Relaxed point defects in Ag2CdZn3Ga2S8 (P1)

Each is one defect in a periodic cell, named by the atoms that it adds and removes. Nearby atoms may have rearranged, and its site needn't be the most stable one. Unless it was free, the lattice is the bulk crystal's, which may come from another functional.

Ag in place of one Zn atom (Ag9Cd4Ga8S32Zn11, charge -1), relaxed in r2SCAN:
64
Lattice="-6.4215 6.6469 7.9221 -6.4219 -6.6708 -7.9201 6.4132 -6.6933 7.9127" pbc="T T T"
S -4.197 -6.967 -3.939
Ag -3.238 -4.592 -3.899
S -7.148 -4.606 -3.829
Zn -6.46 -3.388 -1.959
Zn -3.274 -7.824 -1.945
S -4.17 -3.447 -1.859
S -0.991 -11.007 -0.09
S -7.394 -4.36 -0.084
Ga -3.273 -4.406 -0.053
S -0.985 -4.342 -0.121
Ag -6.381 -6.709 -0.033
S -3.877 -6.635 0.01
S -3.899 -3.314 1.861
Cd -0.015 -10.032 2.012
Zn -3.25 -7.746 1.98
Cd -6.423 -3.374 2.015
Cd -0.038 -3.373 1.994
Zn -9.665 -1.115 1.981
Zn -3.244 -1.049 1.99
S -0.933 -7.676 2.073
S -7.335 -1.013 2.119
S -0.905 -0.998 2.115
S 2.176 -6.868 3.827
S -4.151 -6.907 3.968
Ga -0.061 -6.77 3.961
Ag -3.261 -4.528 4.019
S -4.198 -0.289 4.01
Ga -6.487 -0.119 4.025
Ga -0.062 -0.105 4.017
Ag -3.261 2.079 4.028
S -7.122 -4.62 4.099
S -0.732 -4.591 4.099
Ag 3.176 -4.562 4.058
S -7.121 2.056 4.101
S -0.899 -7.899 5.779
S -7.342 -1.23 5.823
S -0.907 -1.21 5.825
Zn -3.247 -7.832 5.931
Zn -0.033 -3.371 5.946
Zn -6.424 3.302 5.949
Ag 3.177 -7.775 5.966
Zn -6.476 -3.394 5.958
Zn -3.257 -1.162 5.962
S -4.132 -3.335 6.099
S 2.3 -3.33 6.117
S -4.082 3.341 6.086
S -0.976 -4.346 7.814
Ag -6.363 -6.69 7.905
Ag -0.009 -6.712 7.855
S -3.847 -6.641 7.916
Ga -3.243 -4.425 7.897
Ag -6.383 -0.028 7.862
S -3.876 0.049 7.885
Ga -3.236 2.259 7.9
Ga 3.148 -4.4 7.967
S 2.469 -6.536 8.07
S -3.903 -3.365 9.795
S 2.493 -3.296 9.847
S -3.919 3.319 9.795
Cd -0.039 -3.364 9.932
Zn -3.269 -1.095 9.869
S -0.922 -1.002 10.043
Ga -0.026 -0.134 11.956
S -0.736 -1.23 13.763

Ag in place of one Ga atom (Ag9Cd4Ga7S32Zn12, charge -2), loosely relaxed in r2SCAN:
64
Lattice="-6.4215 6.6469 7.9221 -6.4219 -6.6708 -7.9201 6.4132 -6.6933 7.9127" pbc="T T T"
S -4.187 -6.959 -3.914
S -7.138 -4.61 -3.816
Ag -3.248 -4.581 -3.842
Zn -6.443 -3.298 -1.997
S -4.202 -3.193 -2.011
Zn -3.289 -7.882 -1.897
S -0.981 -11.009 -0.1
Ag -6.386 -6.716 -0.05
Ag -3.279 -4.434 -0.051
S -0.768 -4.387 -0.105
S -7.362 -4.33 -0.114
S -3.928 -6.857 0.012
Zn -3.275 -7.846 1.934
Cd -0.016 -10.051 2.026
Cd -6.386 -3.319 1.997
Cd -0.002 -3.348 1.952
Zn -9.663 -1.062 1.99
Zn -3.27 -1.097 2.048
S -0.922 -7.7 2.113
S -3.944 -3.233 2.056
S -7.342 -0.951 2.117
S -0.911 -0.972 2.118
S 2.215 -6.866 3.919
S -4.196 -6.964 3.959
Ga -0.075 -6.756 3.991
Ag -3.255 -4.574 4.043
Ag 3.205 -4.547 3.987
S -4.205 -0.204 4.048
Ga -6.493 -0.088 4.043
Ga -0.052 -0.108 4.019
S -7.121 -4.617 4.09
S -0.709 -4.58 4.076
S -7.122 2.09 4.128
Ag -3.227 2.114 4.076
S -0.927 -7.83 5.814
S -7.338 -1.245 5.812
S -0.918 -1.23 5.808
Zn -3.254 -7.785 5.936
Zn 3.126 -7.836 5.897
Zn -6.465 -3.389 5.944
Zn -0.038 -3.385 5.944
Zn -3.265 -1.148 5.963
Zn -6.392 3.296 6.019
S 2.295 -3.415 6.062
S -4.128 -3.326 6.109
S -4.047 3.397 6.087
S -0.981 -4.356 7.819
Ag -6.409 -6.726 7.864
Ag 0.071 -6.702 7.873
S 2.575 -6.65 7.917
S -3.888 -6.615 7.915
Ga -3.254 -4.405 7.905
Ga 3.162 -4.448 7.9
Ag -6.351 -0.079 7.871
S -3.825 0.054 7.924
Ga -3.204 2.287 7.899
S -3.902 -3.359 9.808
S 2.499 -3.437 9.825
S -3.862 3.364 9.797
Cd -0.03 -3.384 9.942
Zn -3.249 -1.104 9.902
S -0.92 -1.02 10.044
Ga -0.061 -0.125 11.95
S -0.913 -1.237 13.733

Ag in place of one Ga atom (Ag9Cd4Ga7S32Zn12, charge -1, atomic moments summing to 0.8 μB), loosely relaxed in r2SCAN:
64
Lattice="-6.4215 6.6469 7.9221 -6.4219 -6.6708 -7.9201 6.4132 -6.6933 7.9127" pbc="T T T"
S -4.172 -6.927 -3.914
S -7.141 -4.605 -3.82
Ag -3.272 -4.506 -3.796
Zn -6.498 -3.301 -1.998
Zn -3.297 -7.886 -1.909
S -4.233 -3.171 -1.927
S -0.974 -11.012 -0.107
S -7.364 -4.35 -0.118
Ag -3.236 -4.432 -0.077
S -0.747 -4.389 -0.064
S -3.936 -6.848 0.01
Zn -3.276 -7.854 1.936
Cd -0.027 -10.051 2.016
Cd -6.417 -3.326 1.98
Cd 0.037 -3.336 1.995
S -3.918 -3.231 1.95
Zn -9.653 -1.062 1.994
Zn -3.235 -1.054 2.009
S -0.929 -7.703 2.111
S -7.329 -0.954 2.118
S -0.891 -0.969 2.121
S 2.214 -6.883 3.927
S -4.184 -6.954 3.96
Ga -0.082 -6.759 3.987
Ag 3.222 -4.562 3.998
Ag -3.298 -4.533 4.003
S -4.204 -0.258 4.017
Ga -6.499 -0.095 4.049
Ga -0.041 -0.102 4.029
S -7.096 -4.611 4.081
S -0.733 -4.586 4.079
S -7.135 2.083 4.145
Ag -3.241 2.078 4.074
S -0.929 -7.827 5.814
S -7.345 -1.242 5.821
S -0.914 -1.231 5.806
Zn -3.257 -7.802 5.94
Zn 3.134 -7.798 5.903
Zn -6.466 -3.383 5.946
Zn -0.042 -3.388 5.943
Zn -3.254 -1.148 5.961
Zn -6.403 3.303 6.029
S 2.291 -3.413 6.057
S -4.118 -3.336 6.097
S -4.058 3.377 6.085
S -0.973 -4.352 7.826
Ag -6.403 -6.722 7.861
Ag 0.064 -6.695 7.87
S -3.888 -6.626 7.916
S 2.565 -6.635 7.91
Ga -3.24 -4.426 7.904
Ga 3.169 -4.432 7.895
Ag -6.351 -0.097 7.876
Ag 0.021 -0.067 7.874
S -3.83 0.047 7.919
Ga -3.211 2.279 7.901
S -3.906 -3.372 9.815
S 2.5 -3.442 9.828
S -3.843 3.358 9.808
Zn -3.251 -1.11 9.9
Cd -0.03 -3.387 9.955
S -0.926 -1.023 10.048
Ga -0.053 -0.128 11.945
S -0.916 -1.235 13.733

Cd in place of one S atom (Ag8Cd5Ga8S31Zn12, charge +2), relaxed in r2SCAN:
64
Lattice="-6.4215 6.6469 7.9221 -6.4219 -6.6708 -7.9201 6.4132 -6.6933 7.9127" pbc="T T T"
Ag -6.229 -6.388 -7.504
S -4.173 -6.938 -3.967
S -7.114 -4.599 -3.913
Ag -3.271 -4.566 -3.945
Zn -3.244 -7.802 -1.996
Zn -6.536 -3.428 -2.027
S -4.17 -3.339 -1.896
S -1.029 -3.934 -0.199
S -0.971 -10.975 -0.145
S -7.33 -4.408 -0.114
S -3.853 -6.585 -0.042
Ga -3.315 -4.375 -0.044
Zn -3.245 -7.737 1.941
S -3.915 -3.355 1.877
Cd -0.019 -9.937 1.961
S -0.915 -7.569 1.975
Cd -6.453 -3.432 2.026
Zn -9.624 -1.113 1.967
S -7.293 -1.044 2.023
Cd 0.079 -3.403 2.059
Zn -3.246 -1.141 2.06
S -0.912 -1.06 2.147
S 2.155 -6.889 3.947
Ga -0.142 -6.736 3.928
Ga -6.483 -0.18 3.931
S -4.196 -6.967 3.967
Ag -3.293 -4.597 4.042
S -4.19 -0.271 3.997
Ga -0.041 -0.103 4.034
S -7.148 2.014 4.009
Ag -3.211 2.067 3.957
S -7.129 -4.613 4.149
S -0.765 -4.573 4.095
Ag 3.197 -4.563 4.058
S -0.91 -7.913 5.744
S -7.31 -1.159 5.816
S -0.898 -1.19 5.843
Zn -3.255 -7.803 5.92
Zn -6.424 -3.317 5.94
Zn -6.092 2.552 5.893
Zn 2.358 -7.765 6.037
Zn -0.047 -3.356 5.953
Zn -3.25 -1.143 5.978
S -4.098 -3.317 6.081
S 2.296 -3.302 6.069
S -3.992 3.305 6.084
Cd -7.352 5.279 6.334
Ag 0.122 -6.761 7.749
S -0.937 -4.406 7.804
Ag -6.437 0.277 7.777
S -3.84 -6.641 7.892
Ga -3.212 -4.407 7.872
Ga 3.18 -4.342 7.876
Ag 0.048 -0.116 7.939
S -3.919 0.058 7.93
Ga -3.157 2.221 7.928
S 2.644 -6.612 7.97
S -3.904 -3.355 9.776
S 2.523 -3.314 9.788
S -3.848 3.31 9.799
Cd -0.003 -3.327 9.868
Zn -3.258 -1.123 9.89
S -0.937 -0.999 10.119
Ga -0.065 -0.128 12.04

Cd in place of one S atom (Ag8Cd5Ga8S31Zn12, charge +4), loosely relaxed in r2SCAN:
64
Lattice="-6.4215 6.6469 7.9221 -6.4219 -6.6708 -7.9201 6.4132 -6.6933 7.9127" pbc="T T T"
S -4.144 -6.946 -3.976
S -7.128 -4.725 -3.541
Ag -3.151 -4.791 -3.369
Zn -3.245 -7.814 -1.99
Zn -6.417 -3.33 -1.831
S -4.114 -3.246 -1.728
Ag -6.319 -6.663 -0.128
S -3.826 -6.581 -0.055
S -10.268 -0.075 -0.054
S -0.902 -10.99 -0.041
S -7.4 -4.374 -0.036
S -0.996 -4.121 -0.042
Ga -3.254 -4.351 0.065
Zn -3.325 -7.692 1.892
S -0.857 -7.669 2.033
Cd -6.389 -3.303 1.983
S -3.871 -3.341 2.002
Zn -9.563 -1.149 2.013
Zn -3.18 -1.102 1.998
Cd -0.004 -3.293 2.101
S -7.27 -0.954 2.085
S -0.865 -0.931 2.095
Cd -1.14 -10.159 2.397
Ag 3.135 -4.743 3.916
S 2.242 -7.114 3.981
S -4.12 -6.933 3.956
Ga -0.022 -6.801 4.015
S -7.168 -4.694 3.966
S -4.151 -0.326 4.004
Ga -0.005 -0.175 4.024
Ga -6.425 -0.124 4
S -0.702 -4.641 4.13
Ag -3.289 2.03 4.052
Ag -3.213 -4.577 4.151
S -7.134 2.035 4.164
S -0.895 -7.915 5.778
Zn -6.65 -3.523 5.765
S -7.277 -1.27 5.826
S -0.815 -1.299 5.834
Zn -3.228 -7.95 5.871
Zn 0.099 -3.421 5.938
Zn -3.096 -1.092 5.925
Zn 3.253 -7.813 6.008
S 2.414 -3.36 5.994
Zn -6.455 3.356 5.959
S -4.132 3.308 6.052
S -4.171 -3.255 6.343
Ga -2.933 -4.842 7.365
Ag -6.482 0.337 7.649
Ag 0.144 -6.789 7.81
S -0.841 -4.411 7.816
Ga 3.166 -4.424 7.838
Ag -6.354 -6.716 7.862
S 2.624 -6.628 7.934
S -3.888 0.064 7.916
Ga -3.234 2.36 7.889
Cd -5.684 -2.186 8.182
S 2.518 -3.331 9.763
S -3.904 3.323 9.817
Cd -0.089 -3.426 10.025
S -0.817 -1.02 9.969
Zn -2.985 -0.405 9.986
Ga 0.016 -0.16 11.906
S -0.853 -1.188 13.718

Cd in place of one S atom (Ag8Cd5Ga8S31Zn12, charge -2), loosely relaxed in r2SCAN:
64
Lattice="-6.4215 6.6469 7.9221 -6.4219 -6.6708 -7.9201 6.4132 -6.6933 7.9127" pbc="T T T"
S -4.241 -6.999 -4.005
S -7.355 -4.696 -3.719
Ag -3.155 -4.843 -3.433
Zn -3.224 -7.794 -1.987
Zn -6.485 -3.385 -2.032
S -4.141 -3.266 -1.789
Ag -6.314 -6.567 -0.365
S -0.965 -4.337 -0.161
S -10.335 -0.256 -0.168
S -7.406 -4.259 -0.11
S -3.841 -6.592 -0.041
Ga -3.234 -4.385 0.003
Ag -6.33 -0.152 -0.009
S -1.05 -10.946 0.051
S -3.916 -3.355 1.908
Cd -0.004 -3.338 1.932
Zn -9.696 -1.154 1.869
Zn -3.326 -7.838 1.982
Zn -3.246 -1.1 1.988
S -1.002 -7.711 2.103
Cd -6.468 -3.442 2.08
S -7.362 -1.055 2.127
S -0.913 -0.989 2.063
Cd 0.156 -10.087 2.219
Ag -3.437 2.101 3.729
Ga -0.076 -6.778 3.944
S -4.106 -6.921 4.008
S -0.722 -4.595 3.979
S -4.202 -0.336 4.005
Ga -6.489 -0.113 4.006
Ga -0.127 -0.116 4.008
S -7.144 2.068 4.005
S 2.225 -6.753 4.061
Ga -6.37 -6.678 4.077
Ag -3.259 -4.504 4.149
S -7.054 -4.515 4.285
S -0.878 -7.914 5.763
Zn 0.056 -3.44 5.831
S -0.918 -1.304 5.777
Zn -3.219 -8.038 5.85
Zn 3.147 -7.757 5.936
S -7.304 -1.168 5.856
Zn -6.475 3.287 5.869
S 2.367 -3.283 6.042
Zn -3.281 -1.239 6.017
S -4.14 3.191 5.968
S -4.098 -3.387 6.235
Zn -6.409 -3.323 6.17
S -0.792 -4.529 7.6
Ag -6.422 -6.61 7.801
Ga -3.253 2.211 7.83
S 2.584 -6.621 7.938
Ga 3.105 -4.343 7.946
Ga -3.121 -4.751 8.047
Ag -6.332 -0.053 7.98
S -3.817 0.011 7.974
S 2.14 -3.271 9.702
Cd -0.828 -3.075 9.715
S -3.904 3.262 9.753
S -0.658 -0.459 9.946
Cd -3.679 -3.358 10.058
Zn -2.96 -0.958 10.082
Ag -3.13 2.173 11.919
S -0.916 -1.237 13.673

Cd in place of one S atom (Ag8Cd5Ga8S31Zn12, charge -4), loosely relaxed in r2SCAN:
64
Lattice="-6.4215 6.6469 7.9221 -6.4219 -6.6708 -7.9201 6.4132 -6.6933 7.9127" pbc="T T T"
S -4.235 -6.768 -3.971
S -7.534 -4.843 -3.389
Zn -3.283 -7.74 -2.048
S -4.052 -3.451 -1.911
Zn -6.376 -3.423 -1.896
Ag -6.449 -6.646 -0.051
S -0.953 -4.398 -0.139
S -10.306 -0.17 -0.099
S -3.899 -6.617 -0.017
Ga -3.238 -4.425 -0.049
S -7.345 -4.237 0.022
Ag -6.408 -0.182 -0.01
S -0.625 -10.682 0.15
S -3.934 -0.116 0.054
S -3.889 -3.392 1.867
Cd -0.02 -3.319 1.934
Zn -3.265 -7.777 1.98
Zn -9.779 -1.08 1.984
Zn -3.262 -1.132 1.993
S -0.92 -0.965 2.138
S -0.97 -7.717 2.187
Cd -6.413 -3.333 2.153
S -7.422 -1.016 2.168
Cd 0.396 -10.141 2.985
Ag -3.517 2.12 3.767
S -4.191 -6.917 3.982
Ga -0.049 -6.791 4.006
Ag -3.134 -4.625 3.956
S -0.636 -4.598 4.031
Ag 3.187 -4.483 3.95
S -4.272 -0.295 3.965
Ga -6.564 -0.037 4.029
S -7.308 2.13 4.018
S 2.243 -6.822 4.143
Ga -0.092 -0.143 4.112
S -7.127 -4.6 4.208
S -0.907 -7.966 5.782
S -7.341 -1.186 5.823
Zn -3.256 -7.912 5.877
S -3.979 -3.385 5.92
Zn 0.048 -3.425 5.926
S -0.908 -1.318 5.879
Zn -6.555 3.323 5.889
S -4.209 3.354 5.91
Zn 3.081 -7.921 6.032
Zn -6.292 -3.354 6.008
S 2.331 -3.212 5.964
Zn -3.297 -1.165 5.985
S -0.828 -4.499 7.73
Ga 3.465 -4.505 7.702
Ga -3.225 2.369 7.735
Ag -6.406 -6.471 7.883
S -3.777 0.215 7.852
Ag -6.31 -0.16 7.978
Ga -3.146 -4.623 8.269
Cd -4.812 -2.581 8.658
S 2.503 -3.307 9.608
S -3.925 3.34 9.718
Cd -0.001 -3.371 9.81
S -0.891 -0.972 10.082
Zn -3.241 -1.325 10.156
Ag -3.356 -4.02 10.809
Ga -0.05 -0.11 11.986
S -0.94 -1.183 13.81

Cd in place of one S atom (Ag8Cd5Ga8S31Zn12, charge +1, atomic moments summing to 0.6 μB), relaxed in r2SCAN:
64
Lattice="-6.4215 6.6469 7.9221 -6.4219 -6.6708 -7.9201 6.4132 -6.6933 7.9127" pbc="T T T"
Ag -6.232 -6.414 -7.547
S -4.195 -6.936 -3.965
S -7.143 -4.602 -3.902
Ag -3.281 -4.554 -3.906
Zn -3.253 -7.81 -1.996
Zn -6.55 -3.416 -2.013
S -4.219 -3.364 -1.867
S -1.004 -11.003 -0.159
S -7.358 -4.401 -0.11
Ga -3.303 -4.394 -0.061
S -1.005 -4.123 -0.15
S -3.858 -6.608 -0.042
S -3.902 -3.327 1.848
Zn -3.17 -7.737 1.916
Cd -0.017 -9.99 1.953
S -0.85 -7.61 2.008
Cd -6.434 -3.417 2.008
Cd 0.041 -3.395 2.049
Zn -9.663 -1.12 1.971
Zn -3.276 -1.082 1.997
S -7.339 -1.051 2.073
S -0.937 -1.049 2.13
S -4.06 -6.887 3.895
S 2.21 -6.938 4.01
Ga -0.073 -6.773 3.97
Ag 3.222 -4.594 4.048
Ag -3.244 -4.494 4.03
S -4.204 -0.281 3.998
Ga -6.494 -0.167 3.959
Ga -0.064 -0.102 4.021
S -7.152 2.032 4.018
Ag -3.247 2.065 3.959
S -7.095 -4.635 4.101
S -0.718 -4.602 4.102
S -0.921 -7.92 5.757
S -7.322 -1.182 5.82
S -0.91 -1.198 5.825
Zn -3.255 -7.793 5.862
Zn -6.464 -3.352 5.905
Zn -0.04 -3.361 5.944
Zn -6.161 2.685 5.911
Zn -3.261 -1.148 5.979
Zn 2.772 -7.814 6.108
S -4.129 -3.315 6.088
S 2.297 -3.311 6.059
S -4.016 3.322 6.079
Ag -0.085 -6.723 7.811
S -0.965 -4.344 7.811
Ag -6.392 0.178 7.787
S -3.836 -6.642 7.874
Ga -3.23 -4.397 7.877
Ga 3.138 -4.367 7.889
Ag 0.045 -0.101 7.911
S -3.884 0.042 7.941
Ga -3.184 2.225 7.923
S 2.415 -6.546 8.031
S -3.903 -3.355 9.787
S 2.531 -3.291 9.792
S -3.875 3.303 9.802
Cd 0.003 -3.301 9.881
Zn -3.226 -1.112 9.935
S -0.904 -0.976 10.096
Ga 0.073 -0.153 12.024
Cd -1.031 -1.302 14.117

Cd in place of one S atom (Ag8Cd5Ga8S31Zn12, charge +3, atomic moments summing to 0.5 μB), loosely relaxed in r2SCAN:
64
Lattice="-6.4215 6.6469 7.9221 -6.4219 -6.6708 -7.9201 6.4132 -6.6933 7.9127" pbc="T T T"
S -4.159 -6.947 -3.989
S -7.122 -4.697 -3.583
Ag -3.164 -4.776 -3.437
Zn -3.242 -7.81 -1.991
Zn -6.414 -3.32 -1.841
S -4.101 -3.257 -1.751
S -0.943 -11.007 -0.067
Ag -6.364 -6.655 -0.099
S -3.873 -6.594 -0.054
S -0.944 -4.354 -0.088
Ga -3.218 -4.39 0.029
S -7.385 -4.339 -0.033
Zn -3.344 -7.692 1.914
S -3.867 -3.341 1.942
Cd -6.394 -3.34 2.04
Cd -0.037 -3.322 2.007
Zn -9.586 -1.133 1.989
Zn -3.216 -1.092 1.979
S -0.953 -7.632 2.088
S -7.288 -0.979 2.088
S -0.892 -0.953 2.093
Cd -0.922 -10.134 2.301
Ag 3.147 -4.669 3.933
S 2.213 -7.031 3.994
S -4.174 -6.915 3.961
Ga -0.075 -6.777 4.021
S -4.164 -0.268 3.972
Ga -0.02 -0.168 4.011
Ga -6.454 -0.119 4.004
Ag -3.246 2.104 3.97
S -7.163 -4.653 4.069
Ag -3.224 -4.564 4.094
S -0.706 -4.606 4.101
S -7.145 2.049 4.124
S -0.912 -7.9 5.801
S -0.839 -1.265 5.83
S -7.301 -1.224 5.822
Zn -3.251 -7.923 5.857
Zn -6.591 -3.419 5.876
Zn 0.065 -3.393 5.914
Zn -3.13 -1.074 5.88
Zn 3.229 -7.813 5.995
S 2.376 -3.342 6.007
Zn -6.458 3.296 5.973
S -4.124 3.319 6.033
S -4.156 -3.269 6.172
Ga -2.998 -4.782 7.376
S -3.886 -6.736 7.848
Ag 0.091 -6.744 7.834
S -0.893 -4.37 7.801
Ga 3.165 -4.427 7.832
Ag -6.393 -6.712 7.856
S 2.576 -6.628 7.916
Ag -6.389 -0.029 7.857
S -3.838 0.107 7.886
Ga -3.218 2.386 7.875
Cd -5.008 -2.44 8.651
S 2.501 -3.323 9.744
S -3.923 3.339 9.795
Cd -0.061 -3.397 9.998
S -0.848 -1.001 9.999
Zn -3.049 -0.515 9.977
Ga -0.035 -0.135 11.949
S -0.876 -1.239 13.738

Cd in place of one S atom (Ag8Cd5Ga8S31Zn12, charge -1, atomic moments summing to 0.5 μB), loosely relaxed in r2SCAN:
64
Lattice="-6.4215 6.6469 7.9221 -6.4219 -6.6708 -7.9201 6.4132 -6.6933 7.9127" pbc="T T T"
S -4.214 -6.975 -4.009
S -7.245 -4.637 -3.792
Ag -3.131 -4.824 -3.424
Zn -3.23 -7.791 -1.99
Zn -6.493 -3.393 -2.014
S -4.152 -3.259 -1.801
S -0.992 -4.332 -0.162
S -10.305 -0.212 -0.169
Ag -6.398 -6.66 -0.084
S -3.892 -6.583 -0.053
S -7.409 -4.313 -0.108
Ag -6.324 -0.161 -0.065
S -0.98 -10.948 -0.016
Ga -3.257 -4.376 -0.003
Zn -3.313 -7.751 1.947
S -3.912 -3.344 1.905
Cd -0.033 -3.349 1.942
Zn -9.695 -1.146 1.865
Cd -6.456 -3.373 2.021
Zn -3.232 -1.095 1.999
Cd 0.057 -9.895 2.136
S -1.005 -7.561 2.097
S -7.36 -1.01 2.101
S -0.905 -0.982 2.081
Ag -3.33 2.037 3.867
S -4.183 -6.943 3.962
Ga -0.115 -6.716 4.004
S -0.76 -4.541 4.03
S -4.201 -0.344 4.013
Ga -6.483 -0.121 3.998
Ga -0.097 -0.094 4.008
S -7.129 2.081 4.012
S 2.177 -6.691 4.132
Ag -3.303 -4.543 4.124
S -7.068 -4.577 4.154
Zn -3.255 -8.009 5.83
S -0.916 -7.926 5.762
S -7.309 -1.209 5.817
S -0.897 -1.226 5.813
Zn 0.036 -3.366 5.855
Zn -6.486 3.318 5.896
Zn 3.14 -7.762 5.963
Zn -6.39 -3.378 6.047
Zn -3.258 -1.244 6.018
S -4.153 3.218 5.984
S 2.355 -3.274 6.059
S -4.08 -3.395 6.222
S -0.781 -4.507 7.624
Ag -6.388 -6.63 7.838
Ga -3.262 2.225 7.839
Ga 3.184 -4.378 7.89
Ag -6.361 -0.035 7.883
S 2.585 -6.618 7.952
Ga -3.084 -4.726 8.024
S -3.861 0.029 7.961
Cd -0.203 -3.318 9.736
S 2.395 -3.307 9.749
S -3.927 3.282 9.749
Cd -3.734 -3.423 10.048
S -0.905 -0.887 10.025
Zn -3.303 -0.94 10.101
Ga -0.036 -0.094 11.941
Ag -3.141 2.224 11.912
S -0.931 -1.219 13.72

Cd in place of one S atom (Ag8Cd5Ga8S31Zn12, charge -3, atomic moments summing to 0.6 μB), loosely relaxed in r2SCAN:
64
Lattice="-6.4215 6.6469 7.9221 -6.4219 -6.6708 -7.9201 6.4132 -6.6933 7.9127" pbc="T T T"
S -4.186 -6.807 -3.963
S -7.323 -4.712 -3.64
Zn -3.261 -7.749 -2.016
Zn -6.39 -3.38 -1.968
S -4.076 -3.368 -1.882
S -1.051 -11.009 -0.109
Ag -6.443 -6.622 -0.149
Ga -3.248 -4.409 -0.05
S -0.967 -4.379 -0.149
S -7.382 -4.248 -0.08
S -10.312 -0.209 -0.099
S -3.904 -6.609 -0.022
Ag -6.411 -0.09 -0.008
Cd -0.033 -3.365 1.947
S -3.876 -3.345 1.87
Zn -3.255 -7.734 1.978
Zn -9.744 -1.131 1.968
Zn -3.222 -1.094 1.969
Cd -6.414 -3.359 2.051
S -7.392 -1.038 2.142
S -0.893 -0.986 2.108
Cd 0.199 -10.431 2.18
S -0.966 -7.757 2.173
S -4.226 -0.312 3.92
Ag -3.387 2.079 3.858
S -4.123 -6.878 3.996
Ga -0.076 -6.795 3.999
Ga -6.395 -6.731 4.048
S -0.723 -4.604 4.034
Ga -6.521 -0.078 4.02
S -7.26 2.055 4.049
Ag -3.255 -4.479 4.142
Ga -0.053 -0.128 4.057
S 2.207 -6.721 4.204
S -7.068 -4.559 4.167
S -0.886 -7.929 5.81
S -0.909 -1.281 5.807
S -7.338 -1.184 5.844
Zn -3.223 -7.924 5.879
Zn -0.003 -3.423 5.898
Zn -3.29 -1.164 5.901
Zn -6.533 3.292 5.867
S -4.187 3.345 5.916
Zn 3.086 -7.843 6.028
Zn -6.395 -3.328 6.042
S 2.315 -3.255 6.005
S -4.097 -3.333 6.198
S -0.832 -4.424 7.744
S -3.831 0.171 7.735
Ga -3.253 2.33 7.745
Ag -6.382 -6.653 7.826
Ga 3.138 -4.389 7.821
S 2.522 -6.635 7.96
Ag -6.339 -0.123 8.003
Ga -3.135 -4.713 8.47
Cd -4.416 -2.265 8.886
S 2.429 -3.294 9.712
S -3.932 3.292 9.726
Cd -0.137 -3.311 9.875
S -0.79 -0.837 10.043
Zn -2.881 -1.685 10.878
Ag -3.475 -4.144 10.953
Ag -3.149 2.19 11.866
S -0.944 -1.217 13.712

Cd in place of one Ag atom (Ag7Cd5Ga8S32Zn12, charge +1), loosely relaxed in r2SCAN:
64
Lattice="-6.4215 6.6469 7.9221 -6.4219 -6.6708 -7.9201 6.4132 -6.6933 7.9127" pbc="T T T"
S -4.18 -6.927 -3.94
Ag -3.244 -4.555 -3.881
S -7.137 -4.595 -3.827
Zn -3.256 -7.808 -1.955
Zn -6.455 -3.364 -1.966
S -4.115 -3.308 -1.834
S -0.955 -11.002 -0.101
Ag -6.383 -6.706 -0.055
S -7.381 -4.357 -0.105
S -0.973 -4.327 -0.1
S -3.875 -6.612 -0.006
Ga -3.247 -4.399 -0.024
S -3.909 -3.339 1.881
Cd -0.008 -9.989 2.044
Zn -3.247 -7.759 1.965
Cd -6.446 -3.362 2.003
Cd 0.001 -3.422 2.024
Zn -9.65 -1.117 2.006
Zn -3.276 -1.098 1.978
S -0.915 -7.647 2.101
S -7.329 -0.99 2.103
S -0.903 -1.014 2.108
S -4.186 -6.951 3.976
S 2.226 -6.941 3.979
Ga -0.067 -6.782 4.022
Ag -3.251 -4.581 4.026
Ag 3.164 -4.576 4.033
S -4.192 -0.269 3.972
Ga -6.485 -0.109 4.021
Ga -0.037 -0.082 4.034
Ag -3.256 2.097 4.037
S -7.138 -4.611 4.103
S -0.718 -4.609 4.114
S -7.13 2.07 4.099
S -0.911 -7.895 5.824
S -7.325 -1.222 5.826
S -0.901 -1.212 5.805
Zn -3.25 -7.857 5.924
Zn 3.131 -7.824 5.949
Zn -6.432 -3.36 5.921
Zn -3.251 -1.137 5.946
Zn -0.036 -3.371 5.955
Zn -6.442 3.258 5.956
S -4.107 -3.325 6.077
S 2.307 -3.321 6.083
S -4.116 3.349 6.094
S -0.98 -4.372 7.812
Ag 0.05 -6.711 7.862
Cd 6.383 -6.679 7.88
S -3.92 -6.634 7.911
S 2.571 -6.622 7.913
Ga -3.248 -4.386 7.895
Ga 3.155 -4.401 7.896
Ag -6.371 -0.025 7.865
S -3.866 0.045 7.91
Ga -3.227 2.255 7.894
S -3.904 -3.35 9.804
S 2.521 -3.342 9.8
S -3.898 3.322 9.797
Cd -0.019 -3.381 9.92
Zn -3.249 -1.095 9.895
S -0.914 -1.014 10.03
Ga -0.044 -0.099 11.903
S -0.898 -1.23 13.737
